Relaxed structures: amorphous SiO2/HfO2 with an oxide layer of 75% Ta and 25% Rb

Each slab has the added oxide between SiO2 below and HfO2 above. Learned potentials melted, quenched and relaxed it. DFT then relaxed only its middle, for up to 12 steps.

A slab (Hf24O112Rb2Si24Ta6), relaxed in r2SCAN:
168
Lattice="10.5 0 0 0 10.5 0 0 0 30" pbc="T T F"
O 2.996 5.014 5.207
O 5.246 6.572 5.547
O 5.366 3.873 5.608
Si 4.455 5.193 5.91
O 7.318 8.254 6.142
O 0.257 4.085 6.171
O 7.016 1.911 6.346
Si 1.819 4.564 6.274
O 10.146 8.079 6.496
Si 5.887 7.631 6.632
O 3.101 0.407 6.728
O 2.465 3.141 6.795
Si 5.922 2.995 6.868
O 1.563 6.036 6.938
O 4.772 8.794 6.885
Si 8.675 8.676 6.98
O 8.685 10.321 7.029
O 2.119 8.527 7.314
Si 8.118 1.306 7.38
Si 0.922 7.451 7.377
Si 3.167 1.871 7.476
O 9.255 2.443 7.491
Si 3.418 9.474 7.461
O 4.739 2.2 7.624
Si 10.026 3.853 7.625
O 4.248 5.209 7.567
O 6.521 4.073 7.959
O 9.201 5.213 8.025
O 6.17 6.789 8.006
O 8.483 7.932 8.405
Si 5.619 5.339 8.478
O 7.323 1.287 8.795
O 0.644 3.569 8.778
O 2.486 1.594 8.931
Si 9.276 6.598 8.924
O 0.328 7.123 8.87
O 3.622 9.763 9.064
Si 1.474 2.587 9.694
O 5.675 5.159 10.104
Si 6.806 1.181 10.331
O 8.513 6.377 10.329
O 0.505 1.556 10.453
O 5.453 0.306 10.564
O 6.342 2.675 10.618
Si 4.021 10.035 10.607
O 2.178 3.523 10.813
O 2.68 0.227 11.281
O 8.034 0.69 11.294
Si 6.226 4.11 11.283
O 4.288 8.679 11.449
O 8.599 8.681 11.47
Si 1.228 0.81 11.712
Si 8.003 7.206 11.671
O 7.709 4.361 11.933
O 10.413 4.285 11.964
O 6.425 7.243 12.096
O 0.081 10.234 12.059
Si 1.41 3.667 12.243
Si 8.92 10.119 12.15
Rb 1.152 7.658 12.358
O 5.162 4.051 12.473
Si 9.051 4.802 12.724
Si 4.94 7.79 12.658
O 1.347 2.082 12.798
O 8.897 6.431 12.799
O 3.817 6.623 12.875
O 2.224 4.649 13.168
O 8.645 10.117 13.71
Si 5.002 3.552 14.032
Si 3.178 5.653 14.041
O 2.856 10.443 13.978
O 5.062 8.495 14.091
O 3.768 2.533 14.151
O 9.27 4.339 14.243
O 6.43 3.034 14.563
O 4.432 4.92 14.764
O 10.36 8.132 14.848
Ta 2.361 1.445 14.922
O 5.724 0.447 14.961
O 2.124 6.332 15.028
O 0.483 0.659 15.104
Ta 9.72 9.89 15.411
O 1.144 3.102 15.547
Ta 4.333 9.732 15.509
Ta 6.939 1.617 15.858
Ta 10.015 3.877 15.922
O 2.65 8.682 16.036
O 8.133 0.019 16.219
Rb 7.377 7.24 16.187
O 3.335 0.816 16.324
O 8.657 2.655 16.265
Ta 1.23 7.575 16.288
O 10.237 5.547 16.735
O 0.026 9.107 17.041
O 5.213 9.096 16.966
O 5.838 2.131 17.131
O 1.445 7.041 18.058
O 1.333 3.803 18.805
O 9.371 3.836 18.804
O 6.665 7.271 18.797
O 6.58 0.355 18.909
O 1.31 0.497 18.878
O 6.621 4.004 18.892
O 4.125 0.394 18.97
O 9.327 0.48 18.953
O 4.144 3.933 18.951
Hf 0.104 5.564 19.029
O 4.155 7.325 18.965
O 9.508 7.42 18.964
Hf 5.389 9.149 19.142
Hf 0.017 9.321 19.133
Hf 5.418 2.155 19.204
Hf 0.175 2.155 19.351
Hf 5.445 5.626 19.369
O 1.61 8.981 20.327
Hf 2.751 0.39 20.379
Hf 7.922 0.382 20.419
Hf 2.736 3.893 20.367
Hf 8.006 3.907 20.387
O 1.605 5.743 20.404
Hf 2.829 7.372 20.435
Hf 8.024 7.379 20.388
O 6.853 2.17 20.64
O 6.848 9.069 20.609
O 1.603 2.162 20.75
O 4.101 2.151 20.847
O 9.405 5.578 20.773
O 6.86 5.666 20.793
O 9.369 2.195 20.894
O 4.111 5.619 20.923
O 4.115 9.141 20.859
O 9.364 9.193 20.85
O 2.964 0.406 22.543
O 8.215 0.406 22.532
O 2.965 3.884 22.541
O 8.216 3.883 22.534
O 2.978 7.394 22.538
O 8.229 7.394 22.529
O 0.245 0.396 22.739
O 5.493 0.396 22.738
O 0.245 3.89 22.739
O 5.494 3.89 22.738
O 0.256 7.393 22.729
O 5.504 7.394 22.726
Hf 4.377 2.143 23.029
Hf 9.629 2.142 23.022
Hf 4.389 5.642 23.02
Hf 9.642 5.641 23.015
Hf 4.389 9.144 23.022
Hf 9.641 9.143 23.014
Hf 1.719 0.394 24.13
Hf 6.972 0.395 24.121
Hf 1.72 3.889 24.129
Hf 6.972 3.889 24.122
Hf 1.727 7.392 24.122
Hf 6.979 7.393 24.114
O 3.015 2.145 24.51
O 8.266 2.144 24.501
O 0.582 5.646 24.546
O 3.023 5.642 24.493
O 5.833 5.647 24.542
O 8.273 5.641 24.484
O 0.581 9.139 24.545
O 3.023 9.145 24.494
O 5.835 9.141 24.544
O 8.274 9.146 24.483
O 0.571 2.142 24.552
O 5.824 2.144 24.55

A slab (Hf24O112Rb2Si24Ta6), relaxed in r2SCAN:
168
Lattice="10.5 0 0 0 10.5 0 0 0 30" pbc="T T F"
O 10.183 8.895 5.354
O 0.717 1.18 5.577
O 9.416 6.224 5.625
O 10.373 3.712 5.703
O 7.665 4.291 5.974
Si 0.645 10.102 6.049
O 4.187 0.811 6.072
O 5.076 3.48 6.117
Si 9.2 7.764 6.12
O 7.568 8.087 6.173
O 2.205 9.547 6.205
O 2.51 2.918 6.254
Si 9.216 4.729 6.279
Si 0.905 2.618 6.38
O 4.89 8.663 6.527
Si 3.995 2.358 6.646
Si 6.223 4.49 6.722
O 5.842 6.102 6.684
Si 3.746 9.859 6.745
Si 6.169 7.696 6.982
O 10.27 10.38 7.382
O 9.73 7.758 7.655
O 9.373 4.705 7.909
O 0.59 2.769 8
O 4.166 2.169 8.266
O 6.368 3.982 8.25
Si 9.988 9.17 8.396
O 3.679 10.112 8.365
O 6.127 0.39 8.547
O 6.428 7.874 8.606
Si 10.389 3.931 8.921
Si 4.596 0.791 9.028
O 0.977 9.071 9.016
O 8.571 9.499 9.073
Si 7.465 0.179 9.487
O 8.454 1.459 9.473
O 1.222 4.678 9.546
Si 6.307 4.295 9.784
O 6.993 5.722 10.026
Si 6.532 7.25 10.1
O 4.778 4.035 10.191
O 9.668 3.52 10.277
O 4.331 0.729 10.594
Si 8.496 2.525 10.681
O 7.112 3.298 10.728
Si 0.984 8.97 10.715
O 5.155 7.241 10.944
O 6.797 0.251 11.006
Si 1.875 4.711 11.029
O 0.892 7.386 10.999
O 7.629 8.016 10.985
O 2.944 5.94 11.107
O 9.966 9.432 11.281
O 2.749 3.444 11.604
Si 4.382 3.567 11.704
Si 5.421 0.747 11.818
O 1.998 9.65 11.778
Si 4.272 6.317 11.936
Si 8.778 8.479 11.988
O 0.661 5.051 12.086
O 8.7 1.977 12.17
O 5.207 2.317 12.288
Si 0.467 6.63 12.369
O 4.888 4.906 12.519
O 9.433 7.121 12.632
O 0.751 1.114 12.72
O 8.272 9.582 13.027
O 5.168 10.378 13.113
Ta 9.498 0.587 13.173
O 4.011 7.13 13.282
Si 1.752 10.37 13.338
O 1.383 6.979 13.636
O 2.794 0.916 14.128
O 0.326 9.717 14.094
Si 2.782 7.538 14.213
O 2.759 9.146 14.207
Rb 7.73 5.36 14.536
O 9.154 0.92 14.94
Ta 4.332 10.485 14.959
O 8.364 8.302 15.34
O 5.414 8.871 15.296
O 5.318 1.508 15.503
O 2.956 6.984 15.726
Ta 9.682 9.669 15.88
Rb 1.593 2.523 16.226
O 0.329 8.081 16.228
O 7.159 3.518 16.49
Ta 6.802 8.391 16.471
O 6.849 6.648 16.793
O 3.757 10.298 16.785
Ta 5.701 2.679 17.007
O 7.984 10.005 17.016
O 0.278 0.018 17.091
O 4.247 3.852 17.058
Ta 1.638 7.113 17.083
O 0.743 5.49 17.167
O 1.862 8.56 18.441
O 5.992 8.924 18.374
O 5.742 1.116 18.506
O 2.64 6.256 18.694
O 5.954 3.576 18.843
O 9.271 3.678 18.799
Hf 4.112 10.252 18.778
O 2.334 0.786 18.928
O 2.188 3.683 18.85
O 9.241 6.17 18.949
O 9.347 8.905 18.886
O 9.297 0.918 19.012
Hf 4.056 4.737 19.001
O 5.748 6.031 18.997
Hf 0.421 4.806 19.119
Hf 0.512 10.149 19.137
Hf 7.695 10.107 19.083
Hf 7.579 4.919 19.201
O 4.032 8.679 20.106
Hf 2.326 7.501 20.338
Hf 5.753 7.494 20.316
Hf 5.819 2.235 20.412
Hf 2.27 2.268 20.36
Hf 9.289 2.329 20.399
Hf 9.321 7.554 20.385
O 4.066 3.394 20.523
O 7.478 8.641 20.515
O 0.63 8.676 20.649
O 4.203 0.848 20.706
O 0.518 3.391 20.654
O 7.562 3.466 20.675
O 0.653 6.122 20.707
O 0.588 0.898 20.829
O 7.428 0.875 20.763
O 7.543 6.146 20.835
O 3.999 6.174 20.845
O 2.308 2.03 22.477
O 5.807 2.027 22.477
O 9.314 2.032 22.479
O 2.306 7.28 22.476
O 5.811 7.276 22.473
O 9.318 7.282 22.476
O 5.807 4.75 22.67
O 2.304 4.752 22.674
O 9.308 4.753 22.67
O 2.309 10.003 22.677
O 5.808 10 22.671
O 9.31 10.003 22.676
Hf 0.559 0.618 22.963
Hf 4.057 0.616 22.962
Hf 7.557 0.614 22.962
Hf 0.557 5.869 22.96
Hf 4.055 5.864 22.956
Hf 7.556 5.865 22.958
Hf 2.304 3.279 24.062
Hf 5.804 3.278 24.062
Hf 9.307 3.281 24.063
Hf 2.308 8.528 24.062
Hf 5.808 8.526 24.06
Hf 9.311 8.53 24.064
O 0.558 1.988 24.435
O 4.056 1.983 24.435
O 7.553 1.983 24.434
O 0.558 7.236 24.436
O 4.059 7.231 24.429
O 7.559 7.233 24.429
O 0.554 4.43 24.489
O 4.056 4.424 24.483
O 7.556 4.426 24.485
O 0.56 9.678 24.492
O 4.06 9.673 24.487
O 7.556 9.675 24.488

A slab (Hf24O112Rb2Si24Ta6), relaxed in r2SCAN:
168
Lattice="10.5 0 0 0 10.5 0 0 0 30" pbc="T T F"
O 1.71 0.561 5.352
O 2.025 3.406 5.479
O 2.77 6.049 5.742
O 9.518 6.581 5.731
O 8.828 3.955 5.79
O 10.242 9.147 5.825
O 4.935 7.755 5.855
O 2.35 8.626 5.859
Si 1.447 2 6.073
O 10.325 1.927 6.195
Si 1.227 9.735 6.195
O 7.623 1.511 6.3
Si 3.375 7.465 6.31
O 7.717 8.217 6.406
Si 2.111 4.739 6.455
Si 9.323 7.994 6.514
Si 8.882 2.516 6.567
Si 9.522 5.212 6.574
Si 6.15 8.318 6.826
O 5.924 9.937 6.918
O 0.576 4.932 6.954
Si 6.875 0.625 7.466
O 2.175 1.933 7.53
O 3.033 4.495 7.751
O 1.116 10.161 7.785
O 8.635 5.38 7.942
O 3.365 7.484 7.935
O 9.944 7.774 8.02
O 8.842 2.826 8.165
O 5.944 7.46 8.206
O 8.086 10.448 8.312
O 5.98 1.523 8.459
Si 1.67 0.915 8.682
Si 8.258 4.146 8.917
Si 4.543 7.228 9.025
O 6.67 3.954 9.14
Si 3.403 4.398 9.317
O 2.833 0.273 9.589
Si 5.835 2.647 9.619
O 4.306 3.101 9.636
Si 10.099 7.983 9.613
O 0.766 1.822 9.7
O 4.244 5.758 9.661
Si 8.292 10.314 9.886
O 1.143 7.77 10.087
O 9.643 9.471 10.066
O 4.576 8.294 10.23
O 2.106 4.09 10.255
O 6.848 9.713 10.329
O 8.944 4.285 10.355
O 9.152 7.086 10.611
O 8.578 1.174 10.696
Si 1.387 2.767 10.903
O 6.272 2.155 11.109
Si 5.479 9.313 11.094
Si 2.943 0.287 11.211
O 4.516 0.051 11.508
Si 1.626 8.006 11.635
O 2.384 1.741 11.712
O 2.085 9.552 11.835
Si 7.606 1.648 11.911
O 0.285 3.373 11.93
Si 9.302 4.052 11.905
O 2.785 6.973 12.105
Si 9.35 7.094 12.242
O 6.016 8.631 12.442
O 8.298 2.956 12.594
O 0.338 7.659 12.565
O 9.225 5.507 12.666
O 7.459 0.333 12.881
O 8.418 8.156 13.075
Si 7.213 9.251 13.35
Ta 3.539 6.611 13.844
O 4.54 5.09 14.189
O 4.389 8.132 14.357
O 6.794 9.29 14.906
O 2.2 6.576 15.057
O 3.637 0.122 15.294
O 6.359 2.708 15.613
O 6.799 5.511 15.827
Ta 4.994 9.441 15.776
Ta 5.397 4.464 15.947
O 3.477 2.994 16.086
Rb 0.243 3.131 16.344
Rb 9.084 7.681 16.403
Ta 3.441 1.382 16.862
O 4.367 8.285 16.994
O 4.293 5.624 17.069
Hf 2.601 6.968 17.085
O 5.266 0.383 17.164
O 1.701 0.878 17.231
O 8.177 0.732 17.271
Ta 7.064 2.234 17.302
O 1.435 8.512 17.36
O 1.404 5.454 17.564
O 8.239 3.614 17.708
O 5.648 3.672 17.884
Hf 1.164 9.958 18.719
O 3.732 1.581 18.826
O 9.795 9.008 18.82
O 6.661 9.18 18.998
O 10.193 0.988 19.128
O 6.636 1.389 19.125
O 10.357 3.86 19.138
Hf 4.777 5.205 19.109
O 6.724 6.109 19.06
O 10.048 6.336 19.111
O 3.121 6.679 19.099
O 3 4.109 19.195
O 3.185 9.541 19.2
Hf 8.508 5.049 19.261
Hf 8.388 10.39 19.295
Hf 4.996 10.384 19.386
Ta 1.328 5.089 19.467
Hf 6.648 7.68 20.537
Hf 10.293 2.348 20.578
Hf 3.157 2.535 20.573
O 8.28 3.635 20.618
O 5.047 3.709 20.578
Hf 10.007 7.774 20.56
Hf 3.15 7.975 20.635
O 1.246 8.844 20.55
Hf 6.62 2.538 20.757
O 1.422 3.663 20.948
O 4.971 8.909 20.852
O 8.334 8.891 20.857
O 8.41 1.104 21.033
O 1.548 1.174 20.955
O 1.379 6.328 21.001
O 8.378 6.323 21.037
O 4.886 6.388 20.951
O 4.915 1.119 21.074
O 3.161 2.235 22.703
O 6.661 2.242 22.708
O 10.155 2.239 22.697
O 3.169 7.483 22.698
O 6.676 7.49 22.702
O 10.16 7.485 22.693
O 3.166 4.956 22.899
O 6.665 4.963 22.905
O 10.165 4.957 22.894
O 3.168 10.208 22.89
O 6.666 10.212 22.897
O 10.162 10.211 22.887
Hf 1.413 0.823 23.176
Hf 4.916 0.826 23.188
Hf 8.414 0.83 23.182
Hf 1.415 6.069 23.18
Hf 4.916 6.074 23.187
Hf 8.418 6.078 23.184
Hf 3.161 3.485 24.29
Hf 6.663 3.492 24.294
Hf 10.161 3.486 24.286
Hf 3.167 8.737 24.281
Hf 6.671 8.74 24.287
Hf 10.166 8.739 24.277
O 1.415 7.442 24.646
O 1.406 2.189 24.651
O 4.909 2.192 24.664
O 8.414 2.197 24.66
O 1.413 4.633 24.714
O 4.91 4.635 24.719
O 8.415 4.64 24.715
O 4.921 7.443 24.657
O 8.425 7.446 24.659
O 1.417 9.883 24.701
O 4.916 9.883 24.711
O 8.419 9.89 24.708

A slab (Hf24O112Rb2Si24Ta6), relaxed in r2SCAN:
168
Lattice="10.5 0 0 0 10.5 0 0 0 30" pbc="T T F"
O 8.546 9.016 5.303
O 9.991 1.163 5.5
O 8.214 6.169 5.532
O 1.482 3.083 5.928
O 9.409 3.753 5.945
O 6.736 4.058 6.128
Si 7.879 7.685 6.066
Si 9.007 10.452 6.054
O 2.165 5.665 6.212
O 6.249 7.796 6.221
O 7.59 0.715 6.271
Si 10.462 2.546 6.289
Si 8.198 4.75 6.375
O 4.088 3.887 6.549
O 3.49 7.952 6.515
Si 2.477 4.132 6.696
O 5.176 10.099 6.737
Si 4.969 8.501 6.959
Si 2.273 7.023 7.11
Si 5.566 3.624 7.177
O 0.841 7.789 7.159
Si 6.334 0.602 7.289
O 9.816 9.944 7.379
O 5.664 2.043 7.49
O 8.616 7.689 7.504
O 10.492 2.224 7.871
Si 10.016 8.405 7.88
O 8.33 4.993 7.992
O 2.137 4.033 8.281
O 4.992 8.235 8.548
O 5.89 4.426 8.576
O 2.608 6.528 8.635
O 6.987 0.029 8.654
Si 0.09 1.559 9.312
Si 7.31 4.896 9.256
Si 2.352 5.155 9.43
O 10.216 8.194 9.43
O 1.079 0.302 9.512
O 9.075 1.299 9.757
O 2.684 8.922 9.921
Si 7.782 0.4 10.002
Si 4.289 8.665 9.989
O 7.235 6.305 10.095
O 0.728 2.617 10.302
O 3.629 4.746 10.332
O 7.832 3.835 10.374
O 1.071 5.186 10.457
O 4.904 10.095 10.48
O 4.159 2.16 10.645
O 8.338 9.563 10.723
Si 1.73 9.955 10.748
O 6.741 1.255 10.867
Si 9.661 8.639 10.867
Si 5.176 1.006 11.215
O 4.49 7.58 11.204
Si 0.775 3.812 11.323
Si 3.706 3.532 11.405
Si 7.694 6.723 11.618
O 0.454 9.302 11.553
O 9.203 7.323 11.663
O 2.553 0.158 11.944
Si 8.225 3.935 11.956
O 2.204 3.545 12.115
O 9.851 3.881 12.079
O 6.756 7.809 12.322
O 4.849 3.88 12.501
O 7.763 5.387 12.518
Si 5.183 7.911 12.673
O 5.196 1.343 12.844
O 7.376 2.925 12.892
O 4.694 9.382 13.084
Si 5.792 2.815 13.348
Rb 2.249 5.978 13.558
Ta 3.139 10.283 13.818
O 4.812 6.978 13.944
O 1.834 8.99 14.114
O 2.699 1.508 14.392
O 0.444 3.479 14.472
O 5.652 3.087 14.894
O 6.872 8.06 15.355
Ta 1.649 2.773 15.531
O 9.39 9.369 15.464
Hf 0.607 8.35 15.598
O 3.982 9.834 15.58
O 2.966 4.258 15.739
Rb 8.745 4.582 15.93
Ta 5.079 7.236 15.93
O 0.621 6.444 16.158
O 3.287 6.843 16.226
Ta 7.692 9.453 16.265
O 6.47 0.404 16.404
O 0.867 1.27 16.434
O 5.708 5.62 16.506
Hf 4.794 3.65 16.631
O 4.011 1.787 16.955
O 1.446 9.083 17.041
Ta 4.654 0.058 17.191
O 0.975 3.649 17.267
Hf 2.1 5.531 17.314
O 5.385 8.506 17.43
O 6.364 3.324 17.783
O 8.899 1.316 17.947
O 7.976 9.112 18.011
Ta 0.213 1.769 18.174
O 3.586 4.287 18.326
O 3.42 10.053 18.589
O 7.913 6.613 18.826
O 2.462 6.97 18.805
O 8.481 3.749 18.885
Hf 7.301 1.892 19.023
Hf 1.515 8.945 19
O 0.83 0.314 19.069
O 5.722 0.505 19.099
Hf 6.798 4.911 19.223
Hf 6.651 8.18 19.28
O 5.406 6.407 19.486
O 10.376 8.145 19.519
O 0.572 2.779 19.746
O 5.671 3.475 20.177
Hf 3.751 3.55 20.292
Hf 9.227 6.923 20.449
Hf 3.744 7.05 20.407
Hf 4.163 10.437 20.441
O 10.49 5.408 20.482
O 5.128 8.68 20.529
Hf 9.563 3.704 20.578
O 3.162 1.707 20.757
O 8.028 1.958 20.812
O 2.645 8.861 20.819
O 2.965 5.261 20.945
O 7.804 8.446 20.852
O 7.855 5.181 20.957
O 9.173 0.001 22.568
O 3.92 3.502 22.561
O 9.17 3.504 22.568
O 3.922 7.001 22.559
O 9.173 7 22.566
O 3.921 10.498 22.559
O 1.394 0.006 22.759
O 6.646 0.008 22.758
O 1.392 3.505 22.756
O 6.645 3.507 22.759
O 1.395 7.005 22.758
O 6.646 7.007 22.76
Hf 2.508 1.756 23.043
Hf 2.509 5.255 23.044
Hf 2.51 8.755 23.044
Hf 7.76 1.756 23.05
Hf 7.76 5.256 23.052
Hf 7.761 8.756 23.051
Hf 5.173 0.004 24.144
Hf 5.173 3.505 24.145
Hf 10.425 3.505 24.15
Hf 5.173 7.005 24.145
Hf 10.425 7.005 24.15
Hf 10.425 0.005 24.151
O 3.878 1.754 24.514
O 9.13 1.757 24.523
O 3.88 5.257 24.515
O 9.13 5.257 24.526
O 3.88 8.753 24.517
O 9.132 8.752 24.525
O 1.071 1.756 24.572
O 6.319 1.756 24.572
O 1.073 5.254 24.57
O 6.32 5.255 24.573
O 1.072 8.756 24.57
O 6.32 8.758 24.572

A slab (Hf24O112Rb2Si24Ta6), relaxed in r2SCAN:
168
Lattice="10.5 0 0 0 10.5 0 0 0 30" pbc="T T F"
O 1.194 2.421 5.375
O 9.444 0.815 5.734
O 3.773 2.955 5.8
O 1.853 4.984 5.757
O 1.628 7.661 5.853
O 5.391 8.342 6.009
O 7.312 9.922 6.033
O 5.031 0.62 6.149
Si 2.246 3.444 6.093
O 3.962 6.274 6.079
Si 0.433 1.247 6.197
O 1.341 10.381 6.154
O 9.752 8.802 6.323
Si 2.404 6.354 6.447
O 6.418 5.698 6.58
Si 0.856 8.887 6.591
Si 5.823 9.786 6.622
Si 8.786 10.09 6.586
Si 4.861 2.137 6.707
O 6.269 3.005 6.719
Si 5.295 6.881 6.722
Si 6.443 4.4 7.572
O 0.125 1.775 7.7
O 2.088 3.343 7.691
O 2.34 6.485 8.077
O 1.108 8.76 8.189
O 8.699 10.322 8.201
O 4.353 1.982 8.258
O 5.27 7.155 8.324
O 5.719 9.681 8.251
O 5.158 4.375 8.567
O 7.704 4.504 8.603
Si 0.986 2.712 8.68
Si 1.553 7.498 9.09
Si 5.941 8.342 9.18
O 0.121 3.906 9.327
Si 4.653 3.073 9.406
O 7.502 8.345 9.581
Si 8.237 9.833 9.655
O 0.399 6.607 9.755
O 1.405 1.679 9.853
O 3.275 3.609 10.068
O 7.164 0.361 10.3
Si 7.799 4.479 10.276
O 2.496 8.028 10.29
O 5.707 2.459 10.425
Si 0.176 5.133 10.37
O 5.037 8.633 10.495
O 9.484 9.649 10.665
O 8.059 2.985 10.825
O 9.132 5.239 10.883
O 3.097 0.026 10.964
O 6.506 5.171 11.047
Si 3.549 8.978 11.053
Si 7.076 1.728 11.221
Si 1.926 1.111 11.265
O 1.36 4.75 11.458
Si 2.762 3.863 11.582
O 0.727 0.443 12.13
Si 9.688 10.429 12.086
O 2.444 2.371 12.154
O 8.591 1.073 12.252
O 4.054 4.54 12.278
Si 5.585 5.088 12.406
O 6.228 1.625 12.639
O 3.701 8.665 12.632
Rb 6.654 9.199 12.843
O 5.341 6.614 12.941
O 9.474 9.296 13.263
Rb 9.878 3.421 13.527
O 6.368 4.183 13.507
Si 4.098 7.441 13.617
O 2.75 6.63 13.879
O 1.939 4.082 14.293
Ta 6.228 2.434 14.376
O 5.971 0.499 14.924
Si 9.615 9.034 14.859
O 4.642 8.076 15.009
Ta 2.351 5.435 15.334
O 8.98 7.595 15.305
O 0.66 9.112 15.252
O 7.726 2.441 15.498
O 4.817 2.856 15.505
O 8.763 10.184 15.652
O 0.563 6.045 15.769
O 4.406 5.49 15.852
Ta 7.016 0.001 16.345
O 8.606 4.798 16.318
O 3.081 0.212 16.533
Hf 2.167 8.999 16.455
O 6.337 8.866 16.623
Ta 9.479 6.35 16.711
O 2.844 7.168 16.711
Ta 4.938 7.319 16.828
O 2.408 4.107 16.992
Hf 4.448 3.911 17.152
Hf 8.059 3.155 17.493
O 6.542 6.514 17.486
O 6.8 1.257 17.746
O 9.896 2.713 18.002
O 6.227 3.809 18.085
O 9.11 7.794 18.063
O 4.335 8.58 18.152
O 1.363 9.456 18.188
O 0.139 5.627 18.301
Hf 2.861 0.818 18.384
O 4.242 2.234 18.51
Hf 1.146 3.85 18.514
O 4.455 5.671 18.511
O 8.295 4.816 18.926
O 1.365 1.875 18.981
Hf 6.503 5.643 19.31
O 6.761 8.928 19.321
O 9.095 10.354 19.385
Ta 8.503 8.609 19.63
Hf 5.984 2.142 19.707
O 7.95 2.34 19.67
Hf 9.86 1.722 19.926
O 2.393 4.384 19.901
O 3.157 10.198 19.982
Hf 9.638 5.643 20.135
Hf 1.439 9.032 20.116
Hf 4.823 8.98 20.063
Hf 3.591 5.801 20.34
O 2.85 7.596 20.333
O 7.982 6.817 20.384
O 10.445 3.773 20.488
O 0.085 7.492 20.518
O 5.632 0.36 20.585
O 5.642 4.015 20.562
O 5.409 7.038 20.596
O 0.563 0.232 20.752
O 4.248 2.033 22.27
O 9.498 2.034 22.268
O 4.247 5.536 22.269
O 9.497 5.536 22.267
O 4.247 9.033 22.267
O 9.498 9.036 22.267
O 1.526 2.027 22.464
O 6.776 2.028 22.465
O 1.526 5.525 22.464
O 6.776 5.526 22.466
O 1.526 9.027 22.464
O 6.776 9.027 22.463
Hf 0.412 0.277 22.753
Hf 5.663 0.276 22.752
Hf 0.413 3.777 22.752
Hf 5.663 3.778 22.753
Hf 0.413 7.277 22.75
Hf 5.663 7.277 22.752
Hf 2.999 2.026 23.854
Hf 8.25 2.027 23.854
Hf 2.998 5.526 23.853
Hf 8.249 5.527 23.852
Hf 2.999 9.025 23.852
Hf 8.249 9.027 23.853
O 4.294 0.279 24.224
O 9.544 0.282 24.226
O 4.294 3.781 24.225
O 9.544 3.782 24.223
O 4.294 7.281 24.225
O 9.545 7.282 24.223
O 1.854 0.276 24.278
O 7.104 0.277 24.277
O 1.853 3.776 24.279
O 7.104 3.777 24.281
O 1.853 7.275 24.276
O 7.104 7.277 24.278
